Relaxed structures: amorphous Ge43Te57

A learned potential made each cell by melting and quenching, and DFT then relaxed it at 0 K.

A cell of the glass, with its volume free (Ge43Te57), relaxed in r2SCAN+rVV10:
100
Lattice="14.5453 0 0 0 14.5453 0 0 0 14.5453" pbc="T T T"
Ge 0.833 10.351 0.212
Te 4.994 11.726 0.349
Ge 1.53 3.053 0.543
Te 9.049 2.841 0.642
Te 4.564 4.424 0.874
Ge 11.91 4.109 0.984
Ge 11.818 11.574 1.17
Ge 7.601 5.187 1.276
Te 14.353 5.48 1.615
Te 14.37 12.361 1.814
Te 10.23 6.452 1.877
Te 5.906 0.897 2.237
Ge 4.006 7.759 2.2
Te 3.435 10.485 2.277
Te 10.532 13.845 2.259
Te 6.689 8.042 2.448
Ge 3.549 14.015 2.399
Te 7.536 11.955 2.641
Ge 12.738 7.626 2.67
Ge 12.946 0.348 2.997
Te 1.926 1.601 2.996
Ge 4.291 3.024 3.226
Te 11.756 2.788 3.449
Te 0.589 8.834 3.436
Te 11.326 9.912 3.626
Te 7.452 4.137 3.815
Ge 14.124 4.192 4.035
Ge 5.471 11.219 4.135
Ge 10.157 5.1 4.226
Ge 13.704 11.055 4.447
Te 2.416 5.474 4.481
Ge 6.845 6.592 4.607
Ge 8.994 11.807 4.887
Te 4.279 13.468 5
Te 12.758 6.282 5.192
Ge 1.731 12.356 5.466
Te 12.735 13.875 5.54
Te 8.241 14.455 5.713
Te 9.103 7.347 5.755
Ge 0.679 7.454 5.766
Te 2.897 9.875 5.755
Te 4.858 2.497 5.972
Te 7.062 10.343 6.169
Te 0.755 1.709 6.279
Ge 2.539 3.653 6.391
Te 4.928 6.733 6.389
Te 13.45 9.755 7.087
Ge 10.538 14.182 7.303
Te 11.497 2.316 7.362
Ge 11.271 11.357 7.428
Ge 6.721 13.993 7.894
Te 7.956 3.419 7.979
Ge 8.564 6.03 7.991
Ge 3.602 10.907 8.029
Te 1.949 12.93 8.136
Ge 13.954 2.516 8.37
Te 4.783 1.173 8.537
Ge 5.956 11.674 8.522
Te 14.264 5.107 8.7
Te 2.52 4.829 8.757
Te 6.312 7.088 8.94
Ge 5.493 4.179 9.002
Te 9.641 9.554 9.017
Ge 0.193 10.822 9.409
Te 12.575 12.733 9.42
Ge 10.241 3.391 9.468
Te 10.682 5.999 9.515
Te 8.542 0.187 9.651
Te 2.859 9.067 9.741
Ge 7.53 10.81 10.274
Te 13.437 8.383 10.377
Te 14.339 1.362 10.666
Te 4.831 12.896 10.91
Ge 2.868 2.559 11.247
Ge 8.848 12.673 11.236
Ge 11.129 9.348 11.251
Ge 11.175 11.832 11.464
Te 5.199 4.205 11.648
Ge 3.318 10.889 11.62
Te 10.671 1.989 11.697
Te 7.786 6.95 12.122
Te 6.669 1.661 12.305
Ge 13.881 3.45 12.309
Ge 7.097 9.428 12.319
Te 1.064 11.894 12.449
Te 1.675 4.635 12.508
Te 12.12 5.455 12.636
Ge 8.718 3.59 12.676
Ge 14.223 7.197 12.749
Ge 10.188 7.924 13.146
Ge 4.797 9.76 13.193
Te 12.407 13.17 13.269
Te 8.019 13.69 13.533
Te 2.912 0.939 13.652
Te 3.721 7.597 14.055
Te 8.918 10.139 14.073
Ge 10.432 0.337 14.241
Te 12.98 8.964 14.413
Te 13.617 1.928 14.466
Ge 5.138 2.003 14.504
